Relaxed structures: P3121 AlPO4(0001) on R-3 NaBiO3(0001)

4 cells of AlPO4(0001) on 3 of NaBiO3(0001), with [11-20] along [10-10]; the film is strained by −1.2% and −1.2% in the plane and +0.3% along its normal. The learned potential PET-MAD placed the film on the substrate, for up to three pairs of terminations. DFT then relaxed up to 6 Å on each side of the interface, with the rest of the substrate held and the rest of the film rigid, and the same atoms of each slab alone.

The interface (24 Al, 24 Bi, 24 Na, 168 O and 24 P atoms), relaxed in r2SCAN+rVV10:
264
Lattice="0 9.6631 0 -8.3685 -4.8316 0 0 0 56" pbc="T T F"
Na -5.58 -0.002 7.139
Na -2.791 4.829 7.139
Na -0.001 9.661 7.139
O -7.279 -3.023 7.868
O -4.554 -1.851 7.867
O -7.692 0.036 7.867
O -2.113 0.036 7.867
O -4.49 1.809 7.868
O -7.344 2.981 7.867
O -1.765 2.981 7.867
O -4.902 4.868 7.867
O -1.7 6.64 7.868
Bi -5.578 3.22 8.962
Bi 0.001 3.22 8.962
Bi -2.789 8.052 8.962
Bi -8.367 1.61 9.133
Bi -2.788 1.61 9.133
Bi -5.578 6.442 9.133
O -6.678 -1.796 10.238
O -3.473 -0.055 10.239
O -6.584 1.847 10.238
O -1.004 1.847 10.238
O -3.888 3.036 10.238
O -6.263 4.776 10.239
O -0.684 4.776 10.239
O -3.794 6.679 10.238
O -1.099 7.868 10.238
Na -5.58 -0.001 11.256
Na -0.001 -0.001 11.256
Na -2.791 4.83 11.256
Na -2.789 -1.611 12.128
Na -5.579 3.221 12.128
Na 0 3.221 12.128
O -7.396 -3.474 13.12
O -4.889 -1.521 13.12
O -7.241 0.163 13.12
O -1.662 0.163 13.12
O -4.606 1.358 13.12
O -7.679 3.31 13.12
O -2.1 3.311 13.12
O -4.452 4.995 13.12
O -1.817 6.189 13.12
Bi -5.579 -3.221 14.131
Bi -2.789 1.61 14.131
Bi 0 6.442 14.131
Bi -5.579 0 14.481
Bi 0 0 14.481
Bi -2.789 4.832 14.481
O -6.269 -1.7 15.492
O -3.762 0.253 15.492
O -6.707 1.447 15.492
O -1.127 1.447 15.492
O -3.479 3.132 15.492
O -6.552 5.084 15.492
O -0.973 5.084 15.492
O -3.917 6.279 15.492
O -0.69 7.963 15.492
Na -2.789 -1.611 16.484
Na -5.579 3.221 16.484
Na 0 3.221 16.484
Na -5.579 -3.221 17.338
Na -2.789 1.61 17.338
Na 0 6.442 17.338
O -7.679 -3.132 18.331
O -4.452 -1.447 18.331
O -7.396 -0.253 18.331
O -1.817 -0.253 18.331
O -4.889 1.7 18.331
O -7.241 3.384 18.331
O -1.662 3.385 18.331
O -4.606 4.579 18.331
O -2.1 6.532 18.331
Bi -5.579 0 19.341
Bi 0 0 19.341
Bi -2.789 4.832 19.341
Bi -2.789 -1.611 19.692
Bi -5.579 3.221 19.692
Bi 0 3.221 19.692
O -6.552 -1.358 20.702
O -3.917 -0.163 20.702
O -6.269 1.521 20.702
O -0.69 1.521 20.702
O -3.762 3.474 20.702
O -6.707 4.668 20.702
O -1.127 4.668 20.702
O -3.479 6.353 20.702
O -0.973 8.306 20.702
Na -5.582 -3.211 21.636
Na -8.355 1.604 21.712
Na -2.806 1.607 21.685
Na -5.607 0.041 22.58
Na -2.723 4.836 22.575
Na -0.037 0.011 22.67
O -7.259 -2.911 23.472
O -4.576 -1.787 23.52
O -2.316 0.115 23.51
O -7.336 2.861 23.524
O -4.833 4.923 23.473
O -7.666 0.08 23.636
O -1.607 6.618 23.571
O -4.46 1.839 23.659
O -1.853 3.039 23.81
Bi -2.757 8.017 24.548
Bi -5.609 3.321 24.556
Bi -8.331 -1.599 24.719
Bi -5.583 -3.174 24.788
Bi -8.329 1.617 24.96
Bi -2.816 1.579 24.975
O -6.434 4.845 25.664
O -0.925 8.203 25.675
O -0.875 1.415 25.77
O -3.744 6.615 25.772
O -6.648 -1.799 25.923
O -6.513 2.004 25.999
O -0.688 4.798 25.963
O -3.022 -0.185 26.179
O -4.056 2.758 26.229
Al -1.259 -0.017 27.015
Na -2.675 4.71 27.397
Al -5.386 2.171 27.493
Na -3.94 -1.961 27.75
O -5.621 0.279 27.828
O -1.889 6.653 27.939
O -5.839 3.796 28.007
Na -7.084 -1.575 28.175
O -1.909 1.197 28.166
O -1.03 3.547 28.297
O -0.571 8.697 28.34
O -5.453 6.249 28.419
P -5.42 4.874 29.032
P -1.043 7.358 28.956
P -1.263 2.276 29.059
O -4.6 1.885 29.163
P -5.076 0.438 29.279
O -8.125 1.79 29.399
O -8.232 -3.045 29.538
O -3.975 4.534 29.525
O -3.956 -0.568 29.552
O -6.185 0.149 30.298
O -2.124 2.451 30.318
O -6.332 4.745 30.272
O -1.863 7.553 30.262
Al -3.425 3.476 30.835
Al -7.562 -3.878 30.914
Al -7.576 1.07 30.895
Al -3.279 -1.408 30.963
O -4.594 -2.321 31.633
O -0.487 0.073 31.639
O -0.446 4.939 31.623
O -4.622 2.534 31.668
O -6.964 -2.786 32.148
O -7.008 2.076 32.195
O -2.814 4.478 32.164
O -2.855 -0.344 32.257
P -5.657 -2.257 32.738
P -1.498 4.985 32.738
P -1.506 0.163 32.765
P -5.676 2.581 32.754
O -5.902 -0.827 33.247
O -1.718 1.589 33.247
O -5.902 4.005 33.247
O -1.718 6.42 33.247
O -5.184 1.728 33.925
O -1 4.144 33.925
O -5.184 6.56 33.925
O -1 8.975 33.925
Al -5.374 0.143 34.595
Al -1.19 2.558 34.595
Al -5.374 4.974 34.595
Al -1.19 7.39 34.595
O -8.073 -2.871 35.262
O -3.888 -0.456 35.262
O -8.073 1.96 35.262
O -3.888 4.376 35.262
O -6.521 0.129 35.91
O -2.337 2.545 35.91
O -6.521 4.961 35.91
O -2.337 7.377 35.91
P -7.639 -3.786 36.407
P -3.455 -1.37 36.407
P -7.639 1.046 36.407
P -3.455 3.462 36.407
O -4.609 -2.248 36.884
O -0.425 0.168 36.884
O -4.609 2.583 36.884
O -0.425 4.999 36.884
O -7.179 -2.91 37.571
O -2.995 -0.494 37.571
O -7.179 1.921 37.571
O -2.995 4.337 37.571
Al -5.71 -2.276 38.234
Al -1.526 0.14 38.234
Al -5.71 2.556 38.234
Al -1.526 4.972 38.234
O -5.936 -0.69 38.902
O -1.752 1.726 38.902
O -5.936 4.141 38.902
O -1.752 6.557 38.902
O -5.125 1.571 39.552
O -0.941 3.987 39.552
O -5.125 6.403 39.552
O -0.941 8.819 39.552
P -5.358 0.143 40.046
P -1.173 2.559 40.046
P -5.358 4.975 40.046
P -1.173 7.391 40.046
O -8.204 -2.836 40.521
O -4.019 -0.42 40.521
O -8.204 1.996 40.521
O -4.019 4.411 40.521
O -6.347 0.102 41.209
O -2.163 2.518 41.209
O -6.347 4.934 41.209
O -2.163 7.349 41.209
Al -7.631 -3.773 41.873
Al -3.447 -1.358 41.873
Al -7.631 1.058 41.873
Al -3.447 3.474 41.873
O -4.711 -2.341 42.538
O -0.527 0.075 42.538
O -4.711 2.491 42.538
O -0.527 4.907 42.538
O -7.071 -2.776 43.191
O -2.887 -0.36 43.191
O -7.071 2.055 43.191
O -2.887 4.471 43.191
P -5.703 -2.31 43.712
P -1.526 0.104 43.691
P -5.71 2.519 43.691
P -1.518 4.937 43.712
O -1.675 1.517 44.225
O -5.86 3.933 44.225
O -5.869 -0.919 44.326
O -1.684 6.329 44.326
O -5.197 1.632 44.813
O -0.985 4.027 44.815
O -5.17 6.443 44.815
O -1.012 8.879 44.813
Al -1.178 2.48 45.574
Al -5.363 4.896 45.574
Al -5.372 0.15 45.656
Al -1.188 7.397 45.656
O -7.961 -2.795 46.29
O -3.864 -0.438 46.334
O -8.049 1.977 46.334
O -3.777 4.453 46.29
O -2.39 2.438 46.809
O -6.575 4.854 46.809
O -6.803 -0.187 46.85
O -2.619 7.061 46.85
P -7.838 -4.131 47.36
O -5.063 -2.285 47.423
O -0.68 -0.113 47.415
O -4.865 2.303 47.415
P -3.653 3.116 47.36
O -0.879 4.963 47.423
Al -6.768 -1.913 47.459
P -3.722 -1.473 47.474
P -7.907 0.943 47.474
Al -2.583 5.334 47.459
O -7.415 -3.184 48.525
O -3.231 4.063 48.525
O -3.283 -1.084 48.8
O -7.467 1.332 48.8

The strained slab of P3121 AlPO4(0001) alone (24 Al, 96 O and 24 P atoms), relaxed in r2SCAN+rVV10:
144
Lattice="0 9.6631 0 -8.3685 -4.8316 0 0 0 34.56" pbc="T T F"
O -1.113 7.046 6.678
O -0.565 2.506 6.859
O -5.821 0.329 7.049
O -5.838 3.662 6.983
O -6.168 6.009 7.267
Al -7.966 -3.728 7.353
Al -6.168 2.051 7.442
O -0.31 9.217 7.687
P -0.71 7.715 7.91
P -5.583 4.79 8.017
P -0.665 3.148 8.284
P -5.038 0.242 8.409
O -0.071 4.501 8.43
O -3.831 -0.666 8.486
O -4.723 1.768 8.514
O -7.667 2.168 8.461
O -4.142 4.758 8.514
O -2.055 2.962 8.873
O -8.12 -2.841 8.961
O -1.63 7.596 9.16
O -6.435 4.65 9.302
O -6.023 -0.124 9.52
Al -7.496 0.841 9.806
Al -3.397 3.65 9.774
Al -3.131 -1.474 9.911
Al -7.458 -3.923 10.201
O -4.462 -2.32 10.732
O -0.427 0.046 10.768
O -4.364 2.684 10.858
O -0.22 4.972 10.906
O -6.771 2.021 11.047
O -2.651 4.574 11.077
O -2.777 -0.381 11.242
O -6.849 -2.79 11.291
P -5.537 -2.24 11.834
P -5.565 2.572 11.796
P -1.402 4.999 11.834
P -1.483 0.142 11.86
O -5.876 -0.84 12.341
O -1.691 1.576 12.341
O -5.876 3.991 12.341
O -1.691 6.407 12.341
O -5.158 1.715 13.019
O -0.973 4.131 13.019
O -5.158 6.546 13.019
O -0.973 8.962 13.019
Al -5.348 0.129 13.689
Al -1.163 2.545 13.689
Al -5.348 4.961 13.689
Al -1.163 7.377 13.689
O -8.046 -2.885 14.356
O -3.862 -0.469 14.356
O -8.046 1.947 14.356
O -3.862 4.363 14.356
O -6.495 0.116 15.005
O -2.31 2.532 15.005
O -6.495 4.947 15.005
O -2.31 7.363 15.005
P -7.612 -3.799 15.502
P -3.428 -1.383 15.502
P -7.612 1.033 15.502
P -3.428 3.448 15.502
O -4.583 -2.261 15.978
O -0.399 0.154 15.978
O -4.583 2.57 15.978
O -0.399 4.986 15.978
O -7.152 -2.924 16.666
O -2.968 -0.508 16.666
O -7.152 1.908 16.666
O -2.968 4.324 16.666
Al -5.684 -2.289 17.329
Al -1.499 0.127 17.329
Al -5.684 2.542 17.329
Al -1.499 4.958 17.329
O -5.909 -0.703 17.997
O -1.725 1.712 17.997
O -5.909 4.128 17.997
O -1.725 6.544 17.997
O -5.099 1.558 18.646
O -0.915 3.974 18.646
O -5.099 6.389 18.646
O -0.915 8.805 18.646
P -5.331 0.13 19.14
P -1.147 2.546 19.14
P -5.331 4.962 19.14
P -1.147 7.377 19.14
O -8.177 -2.849 19.615
O -3.993 -0.434 19.615
O -8.177 1.982 19.615
O -3.993 4.398 19.615
O -6.321 0.088 20.304
O -2.137 2.504 20.304
O -6.321 4.92 20.304
O -2.137 7.336 20.304
Al -7.604 -3.787 20.967
Al -3.42 -1.371 20.967
Al -7.604 1.045 20.967
Al -3.42 3.46 20.967
O -4.685 -2.354 21.632
O -0.5 0.062 21.632
O -4.685 2.478 21.632
O -0.5 4.894 21.632
O -7.044 -2.79 22.286
O -2.86 -0.374 22.286
O -7.044 2.042 22.286
O -2.86 4.458 22.286
P -5.676 -2.324 22.806
P -1.499 0.09 22.785
P -5.683 2.506 22.785
P -1.492 4.924 22.806
O -1.649 1.504 23.32
O -5.833 3.92 23.32
O -5.842 -0.932 23.42
O -1.658 6.315 23.42
O -5.17 1.619 23.908
O -0.959 4.014 23.909
O -5.143 6.429 23.909
O -0.986 8.866 23.908
Al -5.346 0.137 24.75
Al -1.152 2.467 24.669
Al -5.336 4.882 24.669
Al -1.161 7.384 24.75
O -7.935 -2.808 25.384
O -3.838 -0.452 25.428
O -8.022 1.964 25.428
O -3.75 4.439 25.384
O -6.776 -0.2 25.945
O -2.364 2.425 25.904
O -6.548 4.84 25.904
O -2.592 7.047 25.945
P -7.811 -4.144 26.454
O -5.037 -2.298 26.517
O -0.654 -0.127 26.51
O -4.838 2.289 26.51
P -3.627 3.103 26.454
O -0.853 4.949 26.517
Al -6.741 -1.927 26.553
P -3.696 -1.486 26.568
P -7.88 0.929 26.568
Al -2.557 5.321 26.553
O -7.389 -3.198 27.619
O -3.205 4.05 27.619
O -3.256 -1.097 27.895
O -7.44 1.318 27.895
